Relaxed structures from a DFT study of the N vacancy at the threading mixed (a+c) dislocation in GaN (P63mc)

They can include metastable forms and reference structures, such as a clean host or a free molecule. Learned potentials proposed many of the starting structures, and made any amorphous part.

The defect in the dipole's cell (Ga336N335, net moment 1 μB), relaxed in r2SCAN:
671
Lattice="19.2073 -19.3712 2.4399 18.9034 19.3712 -3.2153 0 0 10.3674" pbc="T T T"
N 16.956 11.991 -1.868
N 21.714 9.214 -1.771
N 20.171 11.983 -1.757
N 23.337 11.997 -1.79
N 15.481 14.838 -1.814
N 18.728 14.767 -1.66
Ga 13.678 10.161 -1.553
N 21.921 14.763 -1.636
Ga 28.035 7.482 -1.481
Ga 26.447 10.177 -1.364
N 20.627 17.536 -1.434
N 17.451 17.571 -1.448
Ga 16.896 10.115 -1.276
Ga 15.34 12.943 -1.32
Ga 24.92 7.428 -1.19
Ga 23.301 10.161 -1.175
Ga 24.936 12.923 -1.183
Ga 26.655 4.724 -1.112
Ga 18.554 7.348 -1.138
Ga 21.766 7.387 -1.08
Ga 20.118 10.132 -1.146
Ga 18.574 12.897 -1.129
Ga 21.774 12.908 -1.088
Ga 17.156 15.699 -1.003
Ga 20.35 4.612 -0.908
Ga 23.534 4.648 -0.931
Ga 20.358 15.673 -0.939
Ga 28.624 2.107 -0.797
Ga 25.475 1.916 -0.684
Ga 19.081 18.453 -0.717
Ga 35.333 0.973 -0.634
Ga 32.214 1.245 -0.632
Ga 19.15 1.823 -0.618
Ga 22.313 1.866 -0.625
Ga 30.319 -0.509 -0.497
N 32.513 4.747 -0.427
Ga 21.065 -0.926 -0.29
Ga 24.226 -0.888 -0.318
Ga 27.365 -0.801 -0.338
N 7.072 4.641 -0.282
Ga 34.14 3.792 -0.172
Ga 12.851 0.541 -0.124
N 10.348 4.575 -0.113
N 8.857 7.394 -0.064
Ga 26.216 -3.631 0.024
Ga 9.88 0.844 0.031
Ga 3.561 0.921 0.048
Ga 6.727 0.915 0.038
N 31.309 -4.4 0.116
N 10.521 10.204 0.098
Ga 29.493 -3.565 0.241
N 12.117 7.322 0.219
Ga 16.796 -3.795 0.319
Ga 5.434 3.697 0.261
Ga 8.648 3.665 0.33
N 29.551 4.83 0.338
N 13.713 4.408 0.401
N 13.722 10.175 0.42
Ga 7.204 6.468 0.452
N 27.985 7.483 0.458
Ga 11.924 3.576 0.556
Ga 10.425 6.412 0.639
N 15.331 7.279 0.591
N 26.405 10.192 0.58
N 15.376 12.962 0.648
Ga 31.274 -6.296 0.724
N 12.203 -4.76 0.726
Ga 31.184 4.071 0.745
N 16.919 10.118 0.69
Ga 15.4 -6.578 0.833
N 26.614 4.691 0.831
N 18.572 7.328 0.825
N 24.9 7.42 0.756
N 20.118 10.133 0.811
N 23.281 10.168 0.776
N 18.573 12.915 0.831
N 24.893 12.951 0.766
N 10.639 -7.418 0.886
N 17.138 4.503 0.931
Ga 29.612 6.633 0.936
N 21.768 7.374 0.874
Ga 12.08 9.202 0.865
N 21.75 12.929 0.865
N 33.484 -1.66 0.998
N 23.539 4.622 1.021
Ga 13.673 6.286 1.016
N 17.133 15.726 0.958
N 20.323 15.704 1.017
Ga 13.847 -9.254 1.071
N 20.375 4.58 1.052
Ga 28.018 9.29 1.075
Ga 13.696 12.049 1.07
N 7.547 -7.377 1.239
Ga 13.847 -4.054 1.187
Ga 33.134 -3.539 1.247
N 28.661 2.022 1.156
Ga 15.278 9.17 1.188
N 19.04 18.494 1.237
Ga 12.276 -6.572 1.335
N 9.222 -4.655 1.267
N 35.346 1.031 1.325
N 32.229 1.338 1.305
N 19.177 1.779 1.341
N 22.344 1.833 1.332
N 25.507 1.876 1.273
Ga 26.509 6.536 1.332
Ga 24.881 9.253 1.349
Ga 16.936 11.976 1.349
N 30.294 -0.532 1.424
N 16.019 1.634 1.357
Ga 16.957 6.398 1.406
Ga 18.513 9.197 1.405
Ga 23.34 11.995 1.443
Ga 15.455 14.792 1.397
Ga 10.689 -9.217 1.506
N 6.156 -4.601 1.495
Ga 28.213 3.849 1.455
Ga 23.38 6.48 1.528
Ga 21.72 9.225 1.459
Ga 20.158 11.976 1.469
N 11.201 -1.978 1.564
N 24.251 -0.925 1.637
N 27.379 -0.852 1.611
Ga 15.62 3.505 1.596
Ga 20.197 6.45 1.553
Ga 18.703 14.744 1.561
Ga 21.901 14.748 1.593
N 8.055 -1.843 1.683
N 14.766 -1.363 1.707
N 17.91 -1.058 1.726
N 21.089 -0.966 1.667
Ga 35.142 -0.852 1.74
Ga 18.822 3.651 1.749
Ga 25.152 3.736 1.692
Ga 9.16 -6.492 1.782
Ga 10.829 -3.815 1.85
N 4.892 -1.828 1.758
N 12.835 0.572 1.806
Ga 22.011 3.698 1.775
N 34.123 3.878 1.774
Ga 17.429 17.537 1.778
Ga 20.599 17.515 1.793
N 23.037 -3.712 1.947
Ga 32.115 -0.581 1.876
N 19.877 -3.75 2.023
N 26.245 -3.673 1.985
N 3.587 0.945 2.003
N 6.752 0.943 1.992
N 9.895 0.886 1.983
Ga 27.168 1.035 1.986
Ga 30.362 1.471 2.028
N 23.059 -14.725 2.12
Ga 7.763 -3.701 2.134
Ga 17.678 0.829 2.109
Ga 20.816 0.91 2.083
Ga 23.98 0.95 2.051
Ga 33.834 2.029 2.115
N 19.887 -14.721 2.185
N 21.622 -6.488 2.189
N 24.817 -6.46 2.172
N 29.511 -3.565 2.183
N 5.461 3.722 2.219
N 21.621 -11.981 2.267
N 24.821 -11.97 2.251
N 23.265 -9.226 2.26
N 26.484 -9.2 2.319
N 28.057 -6.402 2.323
N 16.774 -3.88 2.256
Ga 4.627 -3.687 2.253
Ga 29.048 -1.672 2.343
Ga 14.657 0.578 2.253
N 8.68 3.701 2.293
N 16.768 -14.653 2.372
N 18.463 -11.968 2.425
N 20.088 -9.247 2.357
N 18.472 -6.538 2.373
Ga 19.561 -1.884 2.442
Ga 22.723 -1.84 2.387
Ga 25.887 -1.79 2.38
Ga 12.88 -1.398 2.408
Ga 9.703 -0.999 2.386
Ga 6.516 -0.926 2.45
N 7.227 6.488 2.413
Ga 19.6 -18.45 2.519
Ga 16.395 -2.033 2.535
Ga 3.342 -0.921 2.486
N 11.957 3.598 2.515
N 16.93 -9.256 2.617
N 31.078 3.734 2.554
N 10.461 6.43 2.606
Ga 21.463 -15.682 2.719
N 15.32 -11.94 2.745
N 31.342 -6.299 2.702
Ga 21.495 -4.623 2.691
Ga 24.672 -4.584 2.667
Ga 11.563 1.701 2.715
Ga 2.036 1.849 2.729
Ga 8.381 1.82 2.724
Ga 5.206 1.853 2.709
Ga 18.319 -15.674 2.828
Ga 23.214 -12.908 2.85
Ga 23.236 -7.372 2.843
N 15.34 -6.554 2.772
Ga 27.929 -4.499 2.794
N 12.116 9.195 2.838
Ga 20.05 -12.919 2.936
Ga 21.691 -10.154 2.936
Ga 24.869 -10.127 2.91
Ga 20.087 -7.411 2.95
Ga 26.441 -7.329 2.899
Ga 18.39 -4.683 2.859
Ga 7.092 4.614 2.94
Ga 32.679 4.699 2.87
N 29.556 6.528 2.87
Ga 28.081 -10.115 3.035
N 13.785 -9.231 3.011
N 13.728 -3.773 3.005
N 13.736 6.297 2.995
N 27.972 9.245 3.014
N 13.718 12.06 3.044
Ga 18.545 -10.164 3.114
Ga 29.677 -7.277 3.137
Ga 10.355 4.531 3.1
Ga 16.926 -12.886 3.17
N 12.193 -11.882 3.204
Ga 16.965 -7.44 3.234
N 33.119 -3.54 3.198
Ga 8.846 7.378 3.153
N 15.309 9.168 3.161
N 12.214 -6.519 3.275
Ga 15.319 -4.716 3.33
N 26.457 6.487 3.275
N 24.855 9.233 3.296
Ga 10.487 10.19 3.309
N 16.958 11.987 3.316
Ga 15.406 -10.146 3.444
N 10.635 -9.196 3.447
Ga 31.368 -4.435 3.357
N 28.133 3.756 3.392
N 16.983 6.378 3.372
Ga 12.078 7.296 3.429
N 18.529 9.191 3.367
N 21.715 9.214 3.412
N 20.172 11.983 3.427
N 23.338 11.996 3.393
N 15.487 14.827 3.368
N 15.545 3.521 3.53
N 20.188 6.425 3.51
N 23.347 6.447 3.479
N 18.729 14.766 3.524
N 21.921 14.763 3.547
Ga 13.813 -12.816 3.567
N 25.09 3.682 3.64
Ga 13.758 4.418 3.641
Ga 29.754 4.733 3.59
Ga 13.678 10.159 3.631
Ga 13.839 -7.438 3.671
N 9.102 -6.455 3.725
N 35.108 -0.812 3.69
N 18.777 3.621 3.707
N 21.961 3.656 3.729
Ga 28.052 7.451 3.698
N 17.454 17.568 3.737
N 10.734 -3.733 3.785
N 32.095 -0.564 3.81
Ga 15.298 7.287 3.802
Ga 26.453 10.167 3.82
N 20.627 17.537 3.75
Ga 12.267 -10.096 3.874
N 27.09 0.972 3.946
Ga 16.897 10.113 3.908
Ga 15.342 12.937 3.864
Ga 12.35 -4.72 3.972
N 20.76 0.861 4.037
N 23.914 0.896 4.007
N 30.271 1.313 3.958
Ga 18.553 7.348 4.046
Ga 24.922 7.426 3.994
Ga 20.118 10.132 4.037
Ga 23.303 10.16 4.009
Ga 24.938 12.919 4.001
Ga 10.708 -7.405 4.131
N 7.698 -3.654 4.08
N 17.628 0.79 4.058
N 33.822 2.106 4.068
Ga 17.091 4.555 4.145
Ga 26.638 4.719 4.081
Ga 21.765 7.388 4.104
Ga 18.575 12.896 4.055
Ga 21.775 12.908 4.095
N 4.576 -3.65 4.205
Ga 33.47 -1.73 4.211
N 14.62 0.552 4.186
Ga 17.156 15.696 4.18
Ga 20.359 15.673 4.244
N 22.671 -1.891 4.341
N 25.837 -1.849 4.336
N 28.968 -1.776 4.3
N 12.826 -1.323 4.344
N 9.645 -0.948 4.345
Ga 20.347 4.612 4.276
Ga 23.525 4.647 4.254
N 19.51 -1.937 4.397
N 3.293 -0.88 4.44
N 6.46 -0.881 4.406
Ga 28.595 2.081 4.396
N 19.622 -18.419 4.475
Ga 7.575 -7.378 4.481
Ga 9.253 -4.683 4.511
N 16.393 -2.11 4.486
Ga 35.319 0.987 4.545
Ga 25.467 1.911 4.494
Ga 19.081 18.454 4.466
N 21.445 -4.663 4.643
N 24.644 -4.62 4.627
Ga 32.179 1.291 4.582
Ga 15.992 1.712 4.579
Ga 19.148 1.823 4.565
Ga 22.31 1.865 4.558
N 21.483 -15.659 4.673
Ga 6.15 -4.617 4.731
Ga 30.33 -0.551 4.66
N 11.5 1.784 4.673
N 1.989 1.889 4.682
N 5.162 1.892 4.664
N 8.342 1.867 4.681
N 18.329 -15.64 4.778
N 23.225 -12.891 4.805
N 23.217 -7.387 4.798
N 18.315 -4.738 4.804
N 27.917 -4.556 4.764
Ga 11.149 -2.067 4.798
Ga 27.367 -0.813 4.846
N 32.56 4.837 4.777
N 20.046 -12.901 4.886
N 21.678 -10.151 4.887
N 24.876 -10.124 4.868
N 20.044 -7.428 4.897
N 26.445 -7.347 4.863
Ga 8.024 -1.878 4.91
Ga 14.737 -1.281 4.944
Ga 17.889 -0.996 4.948
Ga 21.064 -0.927 4.893
Ga 24.225 -0.89 4.866
N 7.072 4.641 4.902
N 28.106 -10.115 5.001
Ga 4.863 -1.85 4.986
N 16.901 -12.858 5.111
N 18.512 -10.16 5.059
N 29.713 -7.295 5.111
Ga 12.851 0.541 5.06
Ga 34.132 3.814 5.063
N 10.348 4.574 5.071
N 8.857 7.394 5.12
Ga 18.084 -17.503 5.235
N 16.899 -7.467 5.177
Ga 23.013 -3.679 5.174
Ga 26.215 -3.636 5.207
Ga 9.88 0.844 5.215
Ga 3.56 0.922 5.231
Ga 6.727 0.915 5.221
Ga 23.095 -14.752 5.35
N 15.203 -4.806 5.267
N 31.31 -4.403 5.301
Ga 19.864 -3.71 5.255
N 10.521 10.202 5.281
Ga 19.939 -14.755 5.421
N 15.353 -10.154 5.384
Ga 21.622 -6.463 5.421
Ga 24.799 -6.434 5.398
Ga 29.487 -3.569 5.423
Ga 5.434 3.697 5.445
N 12.117 7.321 5.403
N 13.753 -12.837 5.504
Ga 21.651 -11.992 5.5
Ga 24.831 -11.979 5.476
Ga 23.271 -9.217 5.49
Ga 26.47 -9.196 5.541
Ga 28.02 -6.386 5.541
Ga 16.795 -3.796 5.502
Ga 8.648 3.665 5.514
N 29.636 4.783 5.548
Ga 16.837 -14.708 5.609
Ga 20.114 -9.239 5.594
N 13.764 -7.471 5.611
Ga 18.495 -6.509 5.613
N 13.713 4.408 5.585
Ga 7.204 6.468 5.636
N 27.994 7.47 5.634
N 13.722 10.174 5.604
Ga 18.516 -11.987 5.666
Ga 11.924 3.576 5.74
N 12.201 -10.129 5.812
Ga 10.425 6.412 5.823
N 15.332 7.279 5.775
N 26.409 10.187 5.764
N 15.376 12.96 5.832
Ga 16.98 -9.265 5.858
Ga 31.273 -6.299 5.907
N 12.202 -4.765 5.91
Ga 31.261 3.906 5.948
N 24.905 7.416 5.94
N 16.92 10.118 5.874
N 24.894 12.949 5.949
Ga 15.389 -11.97 5.983
Ga 15.398 -6.582 6.017
N 26.626 4.687 6.023
N 18.572 7.328 6.009
Ga 12.08 9.201 6.049
N 20.119 10.133 5.994
N 23.283 10.167 5.959
N 18.574 12.914 6.015
N 21.751 12.928 6.049
N 10.641 -7.429 6.07
N 17.138 4.503 6.115
Ga 29.631 6.605 6.078
N 21.77 7.373 6.058
N 17.133 15.723 6.141
N 33.495 -1.686 6.171
N 20.376 4.58 6.237
N 23.542 4.621 6.206
Ga 13.673 6.286 6.2
N 20.323 15.704 6.201
Ga 13.844 -9.262 6.255
N 28.636 1.994 6.347
Ga 28.023 9.278 6.252
Ga 13.695 12.049 6.254
N 7.55 -7.384 6.423
Ga 13.846 -4.059 6.369
Ga 33.136 -3.558 6.422
Ga 15.278 9.17 6.372
N 19.039 18.493 6.42
Ga 12.282 -11.924 6.454
Ga 12.275 -6.577 6.519
N 9.223 -4.659 6.451
N 35.35 1.028 6.503
N 32.249 1.257 6.534
N 16.018 1.634 6.541
N 19.176 1.779 6.525
N 22.341 1.833 6.515
N 25.499 1.873 6.454
Ga 26.52 6.534 6.514
Ga 24.884 9.251 6.532
Ga 16.936 11.976 6.533
N 30.306 -0.602 6.595
Ga 28.247 3.846 6.603
Ga 16.957 6.399 6.59
Ga 18.514 9.197 6.589
Ga 21.721 9.225 6.642
Ga 23.341 11.994 6.626
Ga 15.453 14.791 6.581
Ga 10.693 -9.232 6.689
N 6.157 -4.604 6.679
N 11.201 -1.98 6.748
Ga 20.198 6.45 6.736
Ga 23.383 6.48 6.71
Ga 20.159 11.976 6.653
Ga 18.703 14.743 6.745
N 24.249 -0.925 6.821
N 27.378 -0.857 6.798
Ga 15.621 3.505 6.78
Ga 21.901 14.748 6.776
N 4.892 -1.829 6.941
N 8.055 -1.845 6.867
N 14.767 -1.362 6.891
N 17.91 -1.057 6.91
N 21.089 -0.966 6.85
Ga 35.142 -0.856 6.917
Ga 18.823 3.652 6.933
Ga 25.16 3.735 6.873
Ga 9.162 -6.498 6.965
Ga 10.829 -3.818 7.033
N 12.835 0.571 6.99
Ga 22.013 3.698 6.959
N 34.07 3.877 7.005
Ga 17.427 17.533 6.96
Ga 20.598 17.514 6.977
N 23.036 -3.713 7.131
Ga 32.132 -0.637 7.069
Ga 30.316 1.321 7.125
N 18.035 -17.454 7.189
N 19.878 -3.749 7.206
N 26.243 -3.677 7.169
N 3.587 0.945 7.187
N 6.752 0.943 7.176
N 9.895 0.885 7.166
Ga 23.974 0.95 7.235
Ga 27.145 1.028 7.177
N 23.059 -14.725 7.305
Ga 7.764 -3.704 7.317
Ga 17.677 0.829 7.292
Ga 20.814 0.91 7.267
Ga 33.843 2.014 7.299
N 19.887 -14.72 7.371
N 24.821 -11.97 7.434
N 23.265 -9.226 7.444
N 21.623 -6.487 7.373
N 24.816 -6.461 7.356
N 16.774 -3.878 7.439
Ga 4.628 -3.689 7.437
N 29.507 -3.578 7.37
Ga 14.656 0.578 7.436
N 5.458 3.722 7.403
N 21.621 -11.98 7.451
N 20.088 -9.246 7.541
N 26.483 -9.202 7.503
N 28.055 -6.408 7.506
Ga 29.038 -1.694 7.537
N 8.679 3.701 7.477
N 16.767 -14.654 7.556
N 18.465 -11.966 7.61
N 18.474 -6.535 7.556
Ga 19.561 -1.884 7.626
Ga 22.722 -1.841 7.57
Ga 25.883 -1.795 7.563
Ga 12.882 -1.401 7.592
Ga 9.704 -1 7.569
Ga 6.517 -0.927 7.633
N 7.226 6.488 7.596
Ga 19.597 -18.448 7.703
Ga 16.396 -2.031 7.718
Ga 3.343 -0.921 7.67
N 11.957 3.598 7.699
N 16.934 -9.248 7.8
N 10.461 6.43 7.789
Ga 21.462 -15.682 7.904
N 15.324 -11.919 7.925
N 31.341 -6.302 7.885
Ga 21.494 -4.623 7.874
Ga 24.67 -4.586 7.851
Ga 11.562 1.701 7.898
Ga 2.036 1.849 7.912
Ga 8.381 1.819 7.908
Ga 5.205 1.852 7.892
Ga 18.316 -15.671 8.015
Ga 23.213 -12.908 8.034
Ga 23.236 -7.373 8.027
N 15.34 -6.55 7.955
Ga 18.39 -4.681 8.043
Ga 27.925 -4.508 7.979
Ga 32.409 4.684 7.978
N 29.537 6.595 8.018
N 12.116 9.195 8.022
Ga 20.05 -12.919 8.12
Ga 21.69 -10.155 8.12
Ga 24.869 -10.128 8.094
Ga 20.086 -7.41 8.134
Ga 26.44 -7.332 8.084
Ga 7.091 4.614 8.124
Ga 28.081 -10.116 8.219
N 13.785 -9.223 8.194
N 13.727 -3.771 8.186
N 13.736 6.297 8.178
N 27.967 9.264 8.194
N 13.718 12.062 8.228
Ga 16.921 -12.881 8.348
Ga 18.545 -10.162 8.298
Ga 29.677 -7.279 8.321
Ga 10.355 4.532 8.283
Ga 8.845 7.378 8.336
N 15.309 9.169 8.344
N 12.201 -11.867 8.39
Ga 16.967 -7.435 8.418
N 33.117 -3.544 8.379
N 12.212 -6.517 8.459
Ga 15.319 -4.712 8.513
Ga 31.365 -4.438 8.539
N 28.183 3.775 8.541
N 26.461 6.493 8.46
N 24.854 9.234 8.479
Ga 10.487 10.191 8.493
Ga 15.409 -10.137 8.628
N 10.632 -9.192 8.629
N 16.984 6.378 8.556
Ga 12.078 7.296 8.612
N 18.528 9.192 8.551
N 15.546 3.521 8.714
N 20.188 6.425 8.694
N 23.348 6.447 8.661
Ga 13.818 -12.798 8.776
N 25.109 3.686 8.822
Ga 13.759 4.419 8.825
Ga 29.712 4.861 8.787
Ga 13.84 -7.432 8.854
N 9.101 -6.454 8.908
N 35.101 -0.82 8.871
N 18.78 3.622 8.892
N 21.968 3.657 8.913
N 10.733 -3.732 8.969
N 32.073 -0.592 9.005
Ga 15.298 7.288 8.986
Ga 12.265 -10.087 9.055
N 27.109 0.993 9.135
N 30.323 1.408 9.078
Ga 12.35 -4.718 9.155
N 17.629 0.791 9.242
N 20.763 0.862 9.22
N 23.922 0.901 9.191
N 33.84 2.082 9.245
Ga 10.706 -7.404 9.314
N 7.697 -3.654 9.263
Ga 17.093 4.555 9.328
N 4.577 -3.65 9.388
Ga 33.467 -1.739 9.406
N 14.62 0.552 9.37
N 22.673 -1.89 9.525
N 25.84 -1.843 9.518
N 28.974 -1.747 9.485
N 12.826 -1.323 9.528
N 9.645 -0.948 9.529
N 19.511 -1.937 9.581
N 3.293 -0.881 9.624
N 6.459 -0.881 9.589
N 19.622 -18.418 9.659
Ga 7.576 -7.381 9.663
Ga 9.252 -4.683 9.694
N 16.393 -2.109 9.669
N 21.446 -4.662 9.827
N 24.645 -4.617 9.811
Ga 15.993 1.712 9.763
N 5.163 1.892 9.848
N 21.476 -15.658 9.858
Ga 6.15 -4.619 9.914
N 27.92 -4.548 9.948
N 11.5 1.784 9.857
N 1.99 1.888 9.866
N 8.342 1.867 9.864
N 18.308 -15.636 9.966
N 23.223 -12.891 9.989
N 23.218 -7.387 9.982
N 26.446 -7.344 10.047
N 18.315 -4.738 9.988
Ga 11.149 -2.066 9.981
N 20.042 -12.901 10.07
N 21.677 -10.151 10.071
N 24.876 -10.123 10.052
N 20.043 -7.429 10.081
Ga 8.023 -1.878 10.093
Ga 14.738 -1.28 10.128
Ga 17.889 -0.995 10.132
N 18.51 -10.162 10.243
N 28.106 -10.115 10.185
Ga 4.863 -1.851 10.169
N 16.89 -12.86 10.291
N 29.713 -7.293 10.295
Ga 18.082 -17.502 10.418
N 16.898 -7.467 10.361
Ga 19.864 -3.711 10.439
Ga 23.013 -3.678 10.358
Ga 23.091 -14.751 10.533
N 15.203 -4.803 10.451
Ga 19.926 -14.756 10.603
N 15.35 -10.159 10.571
Ga 21.622 -6.463 10.605
Ga 24.8 -6.432 10.581
N 13.733 -12.822 10.72
Ga 21.648 -11.993 10.683
Ga 24.83 -11.979 10.66
Ga 23.27 -9.217 10.673
Ga 26.47 -9.194 10.725
Ga 28.021 -6.382 10.725
Ga 16.8 -14.706 10.799
Ga 18.508 -11.99 10.847
Ga 20.113 -9.24 10.777
N 13.766 -7.464 10.794
Ga 18.494 -6.51 10.797
N 12.198 -10.1 10.995
Ga 16.977 -9.268 11.041
Ga 15.382 -11.981 11.17
Ga 12.272 -11.886 11.63
N 18.038 -17.458 12.373
